Relaxed point defects in DyIn3O6 (I212121)

Each is one defect in a periodic cell, named by the atoms that it adds and removes. Nearby atoms may have rearranged, and its site needn't be the most stable one. Unless it was free, the lattice is the bulk crystal's, which may come from another functional.

One interstitial In atom (Dy8In25O48, charge +2, atomic moments summing to 0.7 μB), loosely relaxed in r2SCAN:
81
Lattice="0 10.2672 0 0 0 -10.2683 -10.2902 0 0" pbc="T T T"
In -2.561 0.351 -10.253
In -5.117 2.582 -9.942
In -10.273 7.716 -9.911
O -6.673 1.207 -9.209
O -9.298 3.657 -9.157
O -1.554 9.079 -9.154
O -3.581 3.934 -9.147
O -8.691 6.351 -9.114
O -3.907 6.896 -9.136
O -1.071 1.596 -9.049
O -6.239 8.593 -9.026
O -3.862 1.168 -8.702
O -6.471 3.919 -8.604
O -1.19 6.317 -8.637
O -9.067 9.13 -8.626
In -8.135 2.27 -8.196
Dy -4.726 5.37 -7.895
In -2.544 2.573 -7.75
In -9.959 5.174 -7.683
In -7.738 7.667 -7.669
In -2.496 7.782 -7.681
Dy -5.419 10.229 -7.708
In -0.385 10.258 -7.712
O -9.11 1.123 -6.753
O -1.23 3.996 -6.745
O -3.842 9.145 -6.675
O -6.448 6.036 -6.644
In -6.519 3.712 -6.422
O -1.614 1.243 -6.269
O -6.201 1.6 -6.302
O -4.268 3.614 -6.335
O -8.674 3.918 -6.301
O -3.582 6.426 -6.318
O -9.201 6.728 -6.306
O -1.085 8.731 -6.342
O -6.686 8.93 -6.242
In -0.027 2.557 -5.471
In -5.108 7.696 -5.423
Dy -7.695 0.327 -5.12
Dy -2.619 4.802 -5.137
In -2.54 9.911 -5.137
In -7.86 5.678 -4.981
In -0.035 7.753 -4.777
In -4.945 2.394 -4.562
O -6.72 3.914 -4.167
O -1.597 6.397 -4.055
O -8.701 9.017 -4.013
O -3.431 1.141 -3.909
O -9.135 1.626 -3.921
O -1.149 3.514 -3.928
O -6.268 6.717 -3.9
O -4.022 8.697 -3.913
O -1.259 9.143 -3.574
O -6.304 1.138 -3.465
O -3.933 3.95 -3.465
O -9.075 6.373 -3.477
Dy -9.965 0.01 -2.56
Dy -0.333 5.129 -2.588
In -5.481 5.153 -2.565
In -2.565 7.733 -2.593
In -2.546 2.546 -2.496
In -7.687 2.581 -2.536
In -7.691 7.725 -2.547
In -4.742 10.232 -2.515
O -8.996 4.011 -1.61
O -3.922 6.293 -1.648
O -6.318 9.111 -1.623
O -1.266 1.121 -1.539
O -4.027 1.58 -1.197
O -6.253 3.603 -1.202
O -1.082 6.769 -1.244
O -9.174 8.658 -1.223
O -8.699 1.273 -1.066
O -1.563 3.881 -1.123
O -6.708 6.364 -1.119
O -3.523 9.065 -1.126
In -0.039 2.561 -0.407
In -5.113 7.728 -0.406
In -7.739 4.836 -0.036
Dy -2.504 5.526 -0.05
Dy -7.701 9.843 -0.021

O in place of one Dy atom (Dy7In24O49, charge +1, atomic moments summing to 1.7 μB), loosely relaxed in r2SCAN:
80
Lattice="0 10.2672 0 0 0 -10.2683 -10.2902 0 0" pbc="T T T"
O -7.717 0.399 -10.267
In -5.031 2.638 -10.037
In -10.226 7.719 -9.887
O -6.964 1.193 -9.414
O -3.545 3.908 -9.16
O -8.707 6.26 -9.138
O -4.051 6.777 -9.055
O -1.593 9.082 -9.139
O -1.189 1.574 -9.009
O -9.208 3.538 -9.011
O -6.252 8.526 -9.016
O -4.007 1.178 -8.786
O -6.402 3.833 -8.746
O -1.204 6.326 -8.635
O -9.186 9.008 -8.485
Dy -5.516 10.169 -7.784
In -0.387 0.007 -7.673
In -2.611 2.546 -7.695
Dy -4.855 5.144 -7.723
In -9.979 5.156 -7.67
In -7.734 7.647 -7.722
In -2.573 7.742 -7.69
In -7.806 2.639 -7.627
O -9.125 1.162 -6.708
O -1.226 3.979 -6.748
O -6.453 6.22 -6.712
O -3.894 9.175 -6.732
O -6.309 1.592 -6.477
O -4.05 3.517 -6.372
O -1.609 1.219 -6.251
O -3.598 6.407 -6.265
O -9.2 6.69 -6.336
O -1.146 8.701 -6.319
O -8.752 3.927 -6.201
O -6.706 8.975 -6.245
In -5.15 7.701 -5.465
In -0.025 2.549 -5.449
Dy -7.717 0.303 -5.135
Dy -2.573 4.81 -5.137
In -7.717 5.498 -5.136
In -2.572 9.916 -5.137
In -5.12 2.55 -4.822
In -10.286 7.702 -4.808
O -6.684 3.926 -4.069
O -3.534 1.219 -4.022
O -1.546 6.406 -4.008
O -3.999 8.701 -3.955
O -8.73 8.976 -4.03
O -1.095 3.518 -3.9
O -6.235 6.689 -3.937
O -9.124 1.592 -3.795
O -6.307 1.162 -3.564
O -8.982 6.22 -3.56
O -3.918 3.98 -3.523
O -1.252 9.176 -3.541
In -4.756 0.006 -2.6
In -2.534 2.545 -2.576
In -7.629 2.637 -2.644
In -5.457 5.156 -2.602
In -7.704 7.645 -2.551
In -2.571 7.742 -2.583
Dy -0.288 5.142 -2.549
Dy -9.921 10.17 -2.489
O -6.247 9.004 -1.795
O -3.94 6.325 -1.638
O -1.137 1.178 -1.485
O -9.033 3.831 -1.524
O -3.957 1.574 -1.262
O -6.228 3.537 -1.259
O -9.186 8.524 -1.261
O -1.093 6.774 -1.217
O -1.601 3.909 -1.112
O -6.729 6.26 -1.134
O -3.55 9.081 -1.133
O -8.471 1.192 -0.853
In -5.208 7.718 -0.387
In -0.115 2.638 -0.233
In -2.572 0.341 -0.002
In -7.718 4.728 -0.002
Dy -2.573 5.56 -0.002

O in place of one Dy atom (Dy7In24O49, charge -1), loosely relaxed in r2SCAN:
80
Lattice="0 10.2672 0 0 0 -10.2683 -10.2902 0 0" pbc="T T T"
O -7.752 0.478 -10.244
In -5.085 2.596 -10.021
In -10.21 7.746 -9.883
O -6.929 1.323 -9.364
O -3.562 3.871 -9.163
O -8.702 6.26 -9.136
O -4.03 6.738 -9.069
O -1.632 9.072 -9.137
O -1.158 1.563 -9.018
O -9.22 3.555 -9.017
O -6.208 8.515 -8.986
O -3.979 1.154 -8.772
O -6.413 3.9 -8.736
O -1.208 6.307 -8.629
O -9.238 8.946 -8.421
Dy -5.546 10.172 -7.818
In -2.601 2.525 -7.711
In -7.803 2.617 -7.671
Dy -4.854 5.149 -7.73
In -9.967 5.16 -7.674
In -7.738 7.677 -7.743
In -2.589 7.741 -7.703
In -0.37 10.232 -7.674
O -9.123 1.167 -6.708
O -1.221 3.964 -6.749
O -6.447 6.241 -6.713
O -3.913 9.175 -6.737
O -6.3 1.615 -6.461
O -4.038 3.516 -6.37
O -1.604 1.206 -6.254
O -3.594 6.399 -6.265
O -9.196 6.672 -6.316
O -1.177 8.676 -6.3
O -8.738 3.92 -6.218
O -6.707 9 -6.231
In -0.013 2.545 -5.452
In -5.154 7.707 -5.472
Dy -7.716 0.335 -5.136
Dy -2.571 4.802 -5.137
In -7.717 5.5 -5.135
In -2.573 9.901 -5.137
In -5.13 2.546 -4.822
In -10.278 7.707 -4.8
O -6.694 3.92 -4.054
O -3.542 1.206 -4.019
O -1.549 6.4 -4.009
O -6.237 6.674 -3.954
O -3.97 8.678 -3.971
O -8.726 9 -4.042
O -1.102 3.518 -3.905
O -9.133 1.614 -3.81
O -6.312 1.169 -3.564
O -8.984 6.244 -3.556
O -3.921 3.966 -3.527
O -1.232 9.175 -3.538
In -2.542 2.527 -2.566
In -7.631 2.617 -2.602
In -5.467 5.161 -2.599
In -2.555 7.742 -2.571
In -4.776 10.235 -2.597
Dy -0.288 5.152 -2.544
In -7.694 7.681 -2.526
Dy -9.891 10.172 -2.456
O -6.2 8.955 -1.842
O -3.936 6.308 -1.644
O -1.169 1.153 -1.505
O -9.02 3.901 -1.54
O -3.985 1.566 -1.256
O -6.215 3.554 -1.257
O -9.225 8.518 -1.284
O -1.113 6.739 -1.204
O -1.581 3.872 -1.114
O -6.73 6.26 -1.137
O -3.513 9.073 -1.138
O -8.52 1.322 -0.909
In -5.224 7.747 -0.388
In -0.06 2.596 -0.254
In -2.572 0.34 -0.004
In -7.717 4.748 -0.003
Dy -2.572 5.532 -0.003

O in place of one Dy atom (Dy7In24O49, charge -3), loosely relaxed in r2SCAN:
80
Lattice="0 10.2672 0 0 0 -10.2683 -10.2902 0 0" pbc="T T T"
In -2.572 0.347 -10.26
Dy -2.583 5.496 -10.247
In -5.185 2.53 -9.947
In -10.208 7.749 -9.885
O -6.679 1.378 -9.107
O -3.599 3.833 -9.148
O -8.712 6.287 -9.132
O -3.999 6.731 -9.057
O -1.604 9.064 -9.139
O -1.155 1.574 -9.001
O -9.231 3.594 -9.025
O -6.158 8.453 -8.945
O -3.868 1.086 -8.706
O -6.45 4.082 -8.707
O -1.208 6.296 -8.617
O -9.204 8.954 -8.449
Dy -5.596 10.223 -7.851
In -7.746 2.561 -7.761
In -2.596 2.51 -7.693
In -9.942 5.153 -7.676
Dy -4.841 5.162 -7.715
In -7.726 7.687 -7.732
In -2.575 7.758 -7.689
In -0.323 10.252 -7.706
O -9.099 1.166 -6.723
O -1.209 3.969 -6.738
O -6.421 6.271 -6.68
O -3.888 9.176 -6.696
O -4.017 3.537 -6.353
O -6.268 1.628 -6.346
O -8.697 3.91 -6.26
O -9.184 6.677 -6.315
O -1.13 8.685 -6.314
O -1.575 1.209 -6.24
O -3.573 6.416 -6.238
O -6.722 9.013 -6.227
In -10.275 2.558 -5.465
In -5.149 7.743 -5.466
Dy -7.713 0.36 -5.111
Dy -2.555 4.808 -5.126
In -7.698 5.475 -5.147
In -2.544 9.902 -5.119
In -5.115 2.543 -4.803
In -10.25 7.73 -4.775
O -3.526 1.207 -4.007
O -6.685 3.922 -4.032
O -1.528 6.402 -3.994
O -6.222 6.67 -3.952
O -8.692 8.996 -4.022
O -9.167 1.641 -3.867
O -1.099 3.547 -3.894
O -3.963 8.682 -3.938
O -6.272 1.16 -3.57
O -8.968 6.207 -3.582
O -3.917 3.976 -3.518
O -1.217 9.159 -3.546
In -7.611 2.594 -2.582
In -5.473 5.158 -2.577
In -2.539 7.748 -2.551
In -4.788 10.243 -2.56
In -2.57 2.529 -2.55
Dy -0.275 5.158 -2.524
In -7.678 7.685 -2.544
Dy -9.841 10.206 -2.355
O -6.158 8.902 -1.843
O -1.284 1.14 -1.557
O -3.935 6.298 -1.622
O -9.013 3.872 -1.529
O -7.981 0.875 -1.399
O -9.317 8.339 -1.387
O -4.034 1.573 -1.225
O -6.207 3.593 -1.233
O -1.16 6.699 -1.174
O -1.581 3.866 -1.11
O -6.738 6.273 -1.138
O -3.503 9.064 -1.115
O -9.1 0.903 -0.436
In -5.211 7.736 -0.369
In -0.069 2.588 -0.25
In -7.724 4.772 -0.001

O in place of one Dy atom (Dy7In24O49, charge -5), loosely relaxed in r2SCAN:
80
Lattice="0 10.2672 0 0 0 -10.2683 -10.2902 0 0" pbc="T T T"
Dy -2.567 5.516 -10.219
In -5.112 2.507 -9.956
In -10.227 7.856 -9.935
O -8.676 6.303 -9.156
O -6.63 1.339 -9.13
O -9.178 3.573 -9.1
O -3.584 3.847 -9.14
O -1.077 1.676 -9.044
O -4.027 6.699 -9.008
O -6.146 8.481 -8.943
O -1.908 9.146 -8.772
O -3.821 1.108 -8.743
O -6.419 4.065 -8.717
O -1.196 6.317 -8.604
O -9.225 8.925 -8.375
In -7.737 2.533 -7.825
Dy -5.499 10.23 -7.84
In -2.548 2.515 -7.735
Dy -4.83 5.124 -7.697
In -9.908 5.152 -7.748
In -7.717 7.68 -7.737
In -0.379 10.25 -7.742
In -2.588 7.707 -7.553
O -9.096 1.162 -6.787
O -1.174 3.995 -6.765
O -6.396 6.27 -6.683
O -3.914 9.193 -6.572
O -6.242 1.627 -6.366
O -9.171 6.654 -6.362
O -3.963 3.53 -6.335
O -8.657 3.888 -6.331
O -1.562 1.244 -6.232
O -3.589 6.404 -6.184
O -1.11 8.686 -6.213
O -6.709 9.014 -6.247
In -10.246 2.584 -5.471
In -5.142 7.774 -5.44
In -7.674 5.423 -5.204
Dy -7.718 0.378 -5.146
Dy -2.474 4.827 -5.114
In -2.509 9.936 -5.075
In -5.104 2.534 -4.805
In -10.192 7.736 -4.774
O -3.524 1.252 -4.017
O -9.12 1.65 -3.953
O -6.657 3.9 -4.033
O -1.525 6.465 -3.975
O -6.145 6.628 -3.961
O -8.617 8.991 -4.038
O -0.998 3.672 -3.905
O -3.974 8.716 -3.883
O -8.924 6.177 -3.725
O -6.29 1.158 -3.54
O -3.877 4.008 -3.541
O -1.198 9.192 -3.516
In -7.674 2.584 -2.55
In -2.514 2.649 -2.57
In -5.427 5.117 -2.554
In -7.548 7.621 -2.631
In -4.755 0.03 -2.528
In -2.534 7.809 -2.524
Dy -0.204 5.359 -2.449
Dy -9.811 10.092 -2.257
O -1.194 1.343 -1.768
O -6.188 8.981 -1.799
O -8.926 4.113 -1.589
O -3.913 6.304 -1.62
O -9.229 7.916 -1.558
O -8.635 1.378 -1.18
O -3.946 1.602 -1.239
O -6.16 3.549 -1.24
O -1.486 3.977 -1.097
O -6.62 6.269 -1.13
O -1.257 6.807 -1.121
O -3.528 9.094 -1.086
In -10.218 2.524 -0.41
In -5.177 7.753 -0.358
O -0.426 9.726 -0.384
In -2.347 0.306 -0.056
In -7.676 4.801 -0.014

O in place of one Dy atom (Dy7In24O49, charge +2, atomic moments summing to 2.6 μB), loosely relaxed in r2SCAN:
80
Lattice="0 10.2672 0 0 0 -10.2683 -10.2902 0 0" pbc="T T T"
In -5.012 2.66 -10.046
In -10.261 7.709 -9.765
O -6.956 1.127 -9.43
O -3.538 3.951 -9.162
O -8.717 6.251 -9.111
O -4.118 6.839 -9.059
O -1.613 9.083 -9.117
O -1.187 1.573 -9.016
O -9.203 3.535 -9.016
O -6.18 8.44 -9.015
O -4.002 1.201 -8.777
O -6.402 3.823 -8.751
O -1.24 6.308 -8.612
O -9.15 9.026 -8.5
In -0.364 0.001 -7.673
In -2.6 2.55 -7.694
In -9.981 5.126 -7.663
Dy -4.877 5.145 -7.713
In -7.8 7.644 -7.65
In -2.58 7.758 -7.665
Dy -5.484 10.213 -7.748
In -7.803 2.639 -7.63
O -9.111 1.167 -6.705
O -1.225 3.966 -6.742
O -6.471 6.234 -6.717
O -3.902 9.186 -6.724
O -6.29 1.584 -6.478
O -4.049 3.528 -6.375
O -1.598 1.217 -6.251
O -3.602 6.411 -6.28
O -9.23 6.666 -6.314
O -1.147 8.706 -6.31
O -6.71 8.979 -6.261
O -8.749 3.917 -6.201
In -5.142 7.704 -5.466
In -0.029 2.548 -5.449
Dy -7.717 0.314 -5.136
Dy -2.571 4.817 -5.136
In -7.718 5.478 -5.136
In -2.574 9.929 -5.136
In -5.115 2.547 -4.823
In -0.005 7.703 -4.806
O -6.683 3.918 -4.074
O -3.547 1.217 -4.021
O -1.544 6.412 -3.991
O -6.206 6.667 -3.958
O -4 8.705 -3.961
O -8.727 8.979 -4.013
O -1.092 3.529 -3.897
O -9.144 1.584 -3.794
O -6.323 1.167 -3.568
O -8.963 6.234 -3.555
O -3.919 3.968 -3.531
O -1.245 9.187 -3.548
In -4.782 0.001 -2.598
In -2.543 2.549 -2.58
In -7.63 2.641 -2.646
In -5.453 5.127 -2.61
Dy -0.269 5.147 -2.56
In -7.636 7.645 -2.622
In -2.566 7.758 -2.605
Dy -9.952 10.213 -2.525
O -6.287 9.025 -1.769
O -3.905 6.309 -1.657
O -1.144 1.199 -1.495
O -9.032 3.824 -1.523
O -3.956 1.572 -1.257
O -6.231 3.536 -1.259
O -9.254 8.44 -1.255
O -6.718 6.252 -1.161
O -1.025 6.842 -1.21
O -3.534 9.083 -1.154
O -1.606 3.95 -1.111
O -8.477 1.13 -0.847
In -5.174 7.708 -0.504
In -0.13 2.658 -0.229
In -2.573 0.343 -0.002
O -7.723 0.353 0
In -7.717 4.738 -0.003
Dy -2.571 5.572 -0.002

O in place of one Dy atom (Dy7In24O49, charge -2, atomic moments summing to 0.9 μB), loosely relaxed in r2SCAN:
80
Lattice="0 10.2672 0 0 0 -10.2683 -10.2902 0 0" pbc="T T T"
In -2.57 0.341 -10.245
Dy -2.593 5.516 -10.248
In -5.165 2.546 -9.942
In -10.22 7.737 -9.887
O -6.687 1.388 -9.12
O -3.584 3.842 -9.147
O -8.721 6.279 -9.146
O -4.009 6.742 -9.052
O -1.605 9.061 -9.137
O -1.138 1.567 -8.992
O -9.224 3.576 -9.021
O -6.182 8.468 -8.96
O -3.869 1.091 -8.706
O -6.443 4.085 -8.716
O -1.211 6.29 -8.618
O -9.21 8.971 -8.47
Dy -5.588 10.228 -7.852
In -2.595 2.51 -7.687
In -7.726 2.575 -7.739
In -9.946 5.147 -7.676
Dy -4.839 5.162 -7.713
In -7.733 7.686 -7.748
In -2.581 7.752 -7.69
In -0.335 10.241 -7.674
O -9.093 1.159 -6.695
O -1.2 3.96 -6.735
O -6.422 6.277 -6.688
O -3.901 9.168 -6.707
O -4.012 3.53 -6.354
O -6.263 1.624 -6.34
O -9.188 6.673 -6.329
O -1.143 8.679 -6.309
O -1.573 1.207 -6.226
O -8.694 3.905 -6.247
O -3.57 6.409 -6.235
O -6.729 9.016 -6.241
In -10.263 2.552 -5.451
In -5.152 7.741 -5.482
In -7.696 5.494 -5.16
Dy -7.694 0.348 -5.111
Dy -2.548 4.8 -5.13
In -2.572 9.9 -5.138
In -5.097 2.542 -4.807
In -10.268 7.697 -4.8
O -6.661 3.945 -4.061
O -3.516 1.208 -3.996
O -1.529 6.391 -3.989
O -8.722 8.983 -4.043
O -1.084 3.526 -3.891
O -6.223 6.692 -3.949
O -3.983 8.688 -3.943
O -9.129 1.62 -3.801
O -8.966 6.196 -3.577
O -1.248 9.149 -3.554
O -6.278 1.184 -3.537
O -3.904 3.976 -3.511
In -7.592 2.656 -2.634
In -5.463 5.17 -2.589
In -2.565 7.736 -2.563
In -4.772 10.25 -2.559
In -2.555 2.527 -2.545
Dy -0.273 5.15 -2.531
In -7.679 7.679 -2.547
Dy -9.916 10.134 -2.441
O -6.205 8.966 -1.81
O -3.948 6.314 -1.625
O -1.201 1.164 -1.51
O -9.022 3.809 -1.516
O -9.291 8.379 -1.367
O -8.005 0.841 -1.349
O -4.001 1.573 -1.215
O -6.211 3.58 -1.25
O -1.155 6.709 -1.193
O -1.594 3.885 -1.113
O -6.742 6.273 -1.148
O -3.508 9.071 -1.12
O -9.039 0.863 -0.451
In -5.224 7.743 -0.372
In -0.116 2.64 -0.217
In -7.716 4.767 -0.001

O in place of one Dy atom (Dy7In24O49, charge -4, atomic moments summing to 0.9 μB), loosely relaxed in r2SCAN:
80
Lattice="0 10.2672 0 0 0 -10.2683 -10.2902 0 0" pbc="T T T"
In -7.679 4.823 -10.257
Dy -2.536 5.488 -10.256
In -5.116 2.519 -9.952
In -10.275 7.807 -9.865
O -6.638 1.37 -9.123
O -1.051 1.586 -9.053
O -9.185 3.598 -9.05
O -3.565 3.843 -9.142
O -8.691 6.321 -9.127
O -3.984 6.714 -9.047
O -6.12 8.469 -8.923
O -1.712 9.119 -8.91
O -3.805 1.092 -8.733
O -6.416 4.082 -8.703
O -1.203 6.313 -8.595
O -9.202 8.995 -8.462
In -7.719 2.564 -7.786
Dy -5.533 10.239 -7.848
In -2.536 2.519 -7.737
In -9.908 5.169 -7.707
Dy -4.819 5.163 -7.706
In -7.713 7.715 -7.74
In -0.336 10.254 -7.666
In -2.597 7.745 -7.636
O -1.177 3.995 -6.758
O -9.073 1.178 -6.746
O -6.397 6.287 -6.67
O -3.899 9.195 -6.632
O -1.558 1.234 -6.254
O -6.239 1.643 -6.345
O -3.977 3.546 -6.346
O -8.664 3.923 -6.283
O -9.151 6.689 -6.327
O -1.117 8.663 -6.308
O -3.581 6.428 -6.214
O -6.705 9.028 -6.224
In -10.247 2.574 -5.484
In -5.119 7.774 -5.427
In -7.668 5.468 -5.153
Dy -7.697 0.39 -5.116
Dy -2.522 4.846 -5.122
In -2.533 9.928 -5.118
In -5.115 2.574 -4.787
In -10.226 7.754 -4.797
O -3.541 1.238 -4.021
O -6.676 3.928 -3.992
O -1.507 6.455 -3.968
O -8.641 9.012 -4.003
O -9.119 1.678 -3.924
O -1.085 3.562 -3.94
O -6.169 6.663 -3.945
O -3.915 8.7 -3.875
O -1.143 9.249 -3.682
O -8.944 6.253 -3.616
O -6.292 1.179 -3.516
O -3.888 4.006 -3.526
In -2.546 2.564 -2.563
Dy -0.245 5.138 -2.553
In -7.602 7.655 -2.6
In -7.646 2.574 -2.491
In -5.409 5.161 -2.547
In -4.765 10.259 -2.548
In -2.339 7.895 -2.411
Dy -9.8 10.201 -2.339
O -6.217 8.983 -1.81
O -1.221 1.267 -1.628
O -3.859 6.341 -1.609
O -8.926 4.085 -1.55
O -3.975 1.584 -1.239
O -6.154 3.589 -1.217
O -9.027 8.389 -1.24
O -8.687 1.384 -1.119
O -1.537 3.871 -1.115
O -6.651 6.295 -1.135
O -1.018 6.565 -1.141
O -3.592 9.099 -1.062
O -0.917 9.108 -1.076
In -5.184 7.762 -0.364
In -10.224 2.566 -0.345
In -2.423 0.303 -0.044

O in place of one In atom (Dy8In23O49, charge +1, atomic moments summing to 1.7 μB), loosely relaxed in r2SCAN:
80
Lattice="0 10.2672 0 0 0 -10.2683 -10.2902 0 0" pbc="T T T"
Dy -2.564 5.48 -10.258
Dy -7.726 9.92 -10.26
In -2.601 0.31 -10.25
In -7.69 4.823 -10.249
In -5.146 2.566 -9.91
In 0 7.7 -9.865
O -6.715 1.272 -9.187
O -3.578 3.859 -9.189
O -1.101 1.56 -9.112
O -9.191 3.573 -9.11
O -8.706 6.342 -9.124
O -1.584 9.058 -9.123
O -4.016 6.748 -9.045
O -6.273 8.651 -9.046
O -3.865 1.129 -8.713
O -6.426 4.003 -8.711
O -1.195 6.303 -8.645
O -9.095 9.097 -8.646
In -7.767 2.575 -7.755
In -2.525 2.556 -7.756
Dy -5.463 0.01 -7.704
In -0.349 0.039 -7.7
In -9.94 5.095 -7.7
Dy -4.828 5.122 -7.702
In -7.739 7.683 -7.672
In -2.551 7.718 -7.672
O -8.972 1.033 -6.896
O -1.319 4.098 -6.9
O -6.405 6.293 -6.691
O -3.885 9.108 -6.69
O -1.713 1.126 -6.367
O -6.254 1.624 -6.361
O -4.034 3.509 -6.361
O -8.579 4.005 -6.361
O -9.187 6.694 -6.345
O -1.103 8.706 -6.345
O -3.558 6.38 -6.224
O -6.731 9.019 -6.224
In -5.145 7.7 -5.474
Dy -7.767 0.376 -5.217
Dy -2.522 4.757 -5.217
In -7.685 5.494 -5.132
In -2.605 9.908 -5.133
In -5.144 2.567 -4.8
In 0 7.701 -4.824
O -10.267 2.588 -4.721
O -3.595 1.198 -3.989
O -6.693 3.936 -3.988
O -1.527 6.32 -4.007
O -8.765 9.083 -4.007
O -9.392 1.823 -3.903
O -0.883 3.318 -3.91
O -6.229 6.708 -3.922
O -4.061 8.694 -3.922
O -8.977 6.32 -3.592
O -1.314 9.082 -3.592
O -6.429 1.175 -3.521
O -3.857 3.958 -3.521
In -5.453 5.158 -2.58
In -7.674 7.709 -2.602
In -2.617 7.692 -2.602
In -4.837 10.242 -2.58
In -2.706 2.493 -2.456
In -7.585 2.639 -2.458
Dy -0.236 5.236 -2.497
Dy -10.055 10.166 -2.498
O -1.326 1.121 -1.567
O -8.965 4.012 -1.564
O -3.925 6.28 -1.621
O -6.366 9.118 -1.622
O -8.724 1.26 -1.224
O -4.116 1.511 -1.193
O -6.175 3.621 -1.193
O -1.567 3.872 -1.226
O -1.101 6.77 -1.205
O -9.191 8.63 -1.207
O -6.718 6.362 -1.139
O -3.572 9.038 -1.14
In 0 2.566 -0.368
In -5.145 7.7 -0.344

O in place of one In atom (Dy8In23O49, charge -1), loosely relaxed in r2SCAN:
80
Lattice="0 10.2672 0 0 0 -10.2683 -10.2902 0 0" pbc="T T T"
Dy -7.736 9.929 -10.251
In -2.596 0.321 -10.244
In -7.687 4.823 -10.233
Dy -2.541 5.482 -10.247
In -5.151 2.567 -9.914
In -10.285 7.707 -9.885
O -6.729 1.279 -9.169
O -3.575 3.861 -9.188
O -1.1 1.569 -9.126
O -9.186 3.575 -9.115
O -8.687 6.354 -9.13
O -1.594 9.06 -9.134
O -4.014 6.743 -9.049
O -6.266 8.667 -9.05
O -3.892 1.136 -8.739
O -6.406 4.001 -8.721
O -1.162 6.322 -8.678
O -9.115 9.101 -8.674
Dy -5.467 0.025 -7.687
In -0.37 0.058 -7.663
In -2.51 2.545 -7.735
In -7.794 2.594 -7.708
In -9.922 5.085 -7.661
Dy -4.817 5.116 -7.691
In -7.753 7.71 -7.668
In -2.531 7.702 -7.67
O -8.958 1.002 -6.9
O -1.365 4.154 -6.948
O -6.381 6.33 -6.718
O -3.907 9.072 -6.717
O -1.808 1.075 -6.445
O -8.524 4.055 -6.404
O -6.242 1.625 -6.338
O -4.049 3.513 -6.345
O -9.176 6.744 -6.341
O -1.108 8.664 -6.341
O -3.546 6.366 -6.214
O -6.737 9.038 -6.215
In -5.141 7.702 -5.489
Dy -7.806 0.419 -5.215
Dy -2.48 4.719 -5.233
In -7.685 5.482 -5.175
In -2.597 9.926 -5.177
In -5.143 2.572 -4.78
In -10.287 7.701 -4.82
O -0.16 2.315 -4.596
O -3.602 1.196 -3.984
O -6.679 3.948 -3.981
O -1.527 6.317 -4.018
O -8.755 9.069 -4.015
O -6.233 6.713 -3.933
O -4.05 8.698 -3.934
O -9.313 1.795 -3.804
O -0.937 3.287 -3.823
O -8.97 6.303 -3.591
O -1.312 9.095 -3.595
O -6.422 1.18 -3.502
O -3.862 3.966 -3.509
In -5.452 5.158 -2.588
In -7.68 7.709 -2.61
In -2.602 7.694 -2.614
In -4.828 10.252 -2.586
In -2.662 2.497 -2.485
In -7.617 2.655 -2.483
Dy -0.236 5.188 -2.535
Dy -10.041 10.219 -2.537
O -1.319 1.111 -1.558
O -8.96 4.037 -1.55
O -3.92 6.286 -1.619
O -6.358 9.12 -1.621
O -8.716 1.271 -1.184
O -4.1 1.528 -1.206
O -6.186 3.619 -1.2
O -1.558 3.877 -1.186
O -1.091 6.76 -1.237
O -9.184 8.647 -1.231
O -6.709 6.366 -1.141
O -3.569 9.042 -1.146
In -10.284 2.571 -0.354
In -5.139 7.706 -0.343

O in place of one In atom (Dy8In23O49, charge -3), loosely relaxed in r2SCAN:
80
Lattice="0 10.2672 0 0 0 -10.2683 -10.2902 0 0" pbc="T T T"
In -7.714 4.775 -10.265
In -2.589 0.299 -10.241
Dy -2.517 5.463 -10.216
Dy -7.735 9.889 -10.232
In -5.181 2.542 -9.938
In -10.27 7.694 -9.929
O -6.697 1.242 -9.162
O -3.637 3.832 -9.23
O -1.112 1.541 -9.11
O -9.192 3.549 -9.115
O -8.672 6.321 -9.141
O -1.59 9.058 -9.13
O -4.007 6.72 -9.026
O -6.252 8.623 -9.029
O -3.896 1.098 -8.729
O -6.403 3.989 -8.746
O -1.132 6.377 -8.695
O -9.111 9.041 -8.674
In -0.345 0.041 -7.667
In -2.538 2.506 -7.748
In -7.772 2.573 -7.731
In -9.935 5.067 -7.68
Dy -4.795 5.076 -7.667
In -2.52 7.694 -7.657
Dy -5.483 10.264 -7.657
In -7.749 7.664 -7.648
O -1.504 4.235 -7.202
O -8.884 0.938 -6.991
O -6.384 6.271 -6.698
O -3.88 9.087 -6.7
O -8.487 4.066 -6.489
O -1.748 1.089 -6.422
O -6.229 1.622 -6.336
O -4.015 3.475 -6.33
O -9.202 6.714 -6.337
O -1.089 8.665 -6.338
O -3.547 6.366 -6.221
O -6.712 8.983 -6.205
In -5.129 7.667 -5.477
Dy -7.835 0.446 -5.168
Dy -2.36 4.683 -5.245
In -2.56 9.932 -5.158
In -7.735 5.438 -5.15
In -5.121 2.554 -4.76
In -0.002 7.687 -4.789
O -0.191 4.07 -4.656
O -3.547 1.181 -3.963
O -6.706 3.921 -3.999
O -1.602 6.411 -4.018
O -8.733 9 -4.035
O -6.224 6.682 -3.918
O -4.043 8.681 -3.926
O -9.078 1.534 -3.762
O -1.225 3.442 -3.759
O -8.963 6.3 -3.564
O -1.296 9.133 -3.581
O -6.299 1.151 -3.507
O -3.915 3.942 -3.493
Dy -9.982 0.024 -2.582
In -7.716 2.568 -2.563
In -5.476 5.111 -2.58
Dy -0.277 5.092 -2.634
In -7.678 7.69 -2.612
In -2.59 7.69 -2.601
In -4.807 10.22 -2.587
In -2.696 2.5 -2.445
O -9 3.999 -1.553
O -3.929 6.25 -1.589
O -6.344 9.089 -1.603
O -1.334 1.101 -1.55
O -4.105 1.489 -1.187
O -6.251 3.543 -1.237
O -1.106 6.744 -1.246
O -9.152 8.634 -1.241
O -1.586 3.84 -1.112
O -6.709 6.329 -1.133
O -3.567 9.012 -1.129
O -8.74 1.245 -1.032
In -0.012 2.553 -0.34
In -5.138 7.662 -0.333
